Relaxed structures from a DFT study of CO adsorbed on Si-terminated C54-TiSi2(111)

They can include metastable forms and reference structures, such as a clean host or a free molecule. Learned potentials proposed many of the starting structures, and made any amorphous part.

A slab (COSi48Ti24), relaxed in rev-vdW-DF2 with the first 30 atoms held:
74
Lattice="11.8869 0 0 -3.2621 11.4608 0 0 0 22.5" pbc="T T F"
Si 0.07 2.651 6
Si 6.014 2.651 6
Si 2.945 6.471 6
Si 8.889 6.471 6
Si -0.123 10.292 6
Si 5.82 10.292 6
Si 3.042 1.896 6.934
Si 8.986 1.896 6.934
Si -0.026 5.716 6.934
Si 5.917 5.716 6.934
Si 2.849 9.536 6.934
Si 8.792 9.536 6.934
Ti 5.072 0.384 7.256
Ti 11.016 0.384 7.256
Ti 2.004 4.204 7.256
Ti 7.947 4.204 7.256
Ti -1.065 8.024 7.256
Ti 4.879 8.024 7.256
Ti -0.968 3.448 8.19
Ti 4.975 3.448 8.19
Ti 1.907 7.269 8.19
Ti 7.85 7.269 8.19
Ti -1.162 11.089 8.19
Ti 4.782 11.089 8.19
Si 1.062 1.936 8.512
Si 7.005 1.936 8.512
Si 3.937 5.757 8.512
Si 9.88 5.757 8.512
Si 0.868 9.577 8.512
Si 6.812 9.577 8.512
Si -2.169 8.876 9.431
Si 3.994 1.212 9.458
Si 9.934 1.212 9.457
Si 0.926 5.032 9.458
Si 6.865 5.027 9.456
Si 3.804 8.858 9.453
Si 2.922 3.455 9.739
Si 8.857 3.451 9.729
Si -0.17 7.283 9.721
Si 5.798 7.279 9.736
Si 2.726 11.097 9.73
Si 8.67 11.109 9.739
Si -0.049 2.691 10.542
Si 5.886 2.698 10.543
Si 2.855 6.54 10.531
Si 8.771 6.534 10.52
Si -0.242 10.334 10.53
Si 5.698 10.344 10.538
Ti 1.991 1.18 11.139
Ti 7.932 1.186 11.123
Ti -1.088 4.988 11.111
Ti 4.865 5.004 11.138
Ti 1.81 8.832 11.129
Ti 7.734 8.825 11.139
Ti 4.941 0.463 11.891
Ti 10.861 0.453 11.897
Ti 1.867 4.262 11.902
Ti 7.796 4.269 11.898
Ti 4.722 8.101 11.891
Ti -1.186 8.08 11.983
Si 0.76 6.541 12.15
Si 3.813 2.748 12.267
Si 9.747 2.751 12.254
Si 6.662 6.58 12.261
Si -2.35 10.399 12.258
Si 3.608 10.4 12.275
Si 0.189 2.633 12.904
Si 6.148 2.617 12.906
Si 3.066 6.432 12.9
Si 8.981 6.417 12.858
Si -0.012 10.316 12.879
Si 5.942 10.256 12.898
C -0.696 7.676 13.947
O -0.432 7.483 15.064

A slab (COSi48Ti24), relaxed in rev-vdW-DF2 with the first 30 atoms held:
74
Lattice="11.8869 0 0 -3.2621 11.4608 0 0 0 22.5" pbc="T T F"
Si 0.07 2.651 6
Si 6.014 2.651 6
Si 2.945 6.471 6
Si 8.889 6.471 6
Si -0.123 10.292 6
Si 5.82 10.292 6
Si 3.042 1.896 6.934
Si 8.986 1.896 6.934
Si -0.026 5.716 6.934
Si 5.917 5.716 6.934
Si 2.849 9.536 6.934
Si 8.792 9.536 6.934
Ti 5.072 0.384 7.256
Ti 11.016 0.384 7.256
Ti 2.004 4.204 7.256
Ti 7.947 4.204 7.256
Ti -1.065 8.024 7.256
Ti 4.879 8.024 7.256
Ti -0.968 3.448 8.19
Ti 4.975 3.448 8.19
Ti 1.907 7.269 8.19
Ti 7.85 7.269 8.19
Ti -1.162 11.089 8.19
Ti 4.782 11.089 8.19
Si 1.062 1.936 8.512
Si 7.005 1.936 8.512
Si 3.937 5.757 8.512
Si 9.88 5.757 8.512
Si 0.868 9.577 8.512
Si 6.812 9.577 8.512
Si 9.943 1.21 9.449
Si 6.878 5.031 9.45
Si 3.992 1.218 9.461
Si 0.931 5.034 9.458
Si -2.139 8.859 9.458
Si 3.796 8.857 9.494
Si 2.919 3.457 9.732
Si 8.866 3.454 9.728
Si -0.16 7.272 9.735
Si 5.795 7.268 9.736
Si 2.73 11.098 9.737
Si 8.67 11.096 9.738
Si -0.053 2.697 10.541
Si 5.894 2.703 10.533
Si 2.816 6.545 10.542
Si 8.772 6.521 10.539
Si -0.223 10.327 10.537
Si 5.708 10.355 10.55
Ti 1.987 1.177 11.132
Ti 7.944 1.209 11.107
Ti -1.085 4.999 11.119
Ti 4.872 5.001 11.101
Ti 7.737 8.811 11.104
Ti 1.808 8.854 11.384
Ti 4.944 0.473 11.889
Ti 10.849 0.45 11.896
Ti 1.852 4.246 11.898
Ti 7.809 4.27 11.889
Ti -1.22 8.089 11.909
Ti 4.75 8.076 11.912
Si 3.812 2.751 12.249
Si 0.75 6.523 12.222
Si 3.706 10.471 12.212
Si 9.759 2.756 12.266
Si 6.686 6.556 12.261
Si -2.395 10.369 12.266
Si 0.204 2.579 12.9
Si 6.149 2.627 12.894
Si 3.16 6.289 12.88
Si 9.022 6.423 12.901
Si 6.01 10.189 12.922
Si -0.109 10.41 12.896
C 1.999 8.858 13.469
O 2.101 8.869 14.631
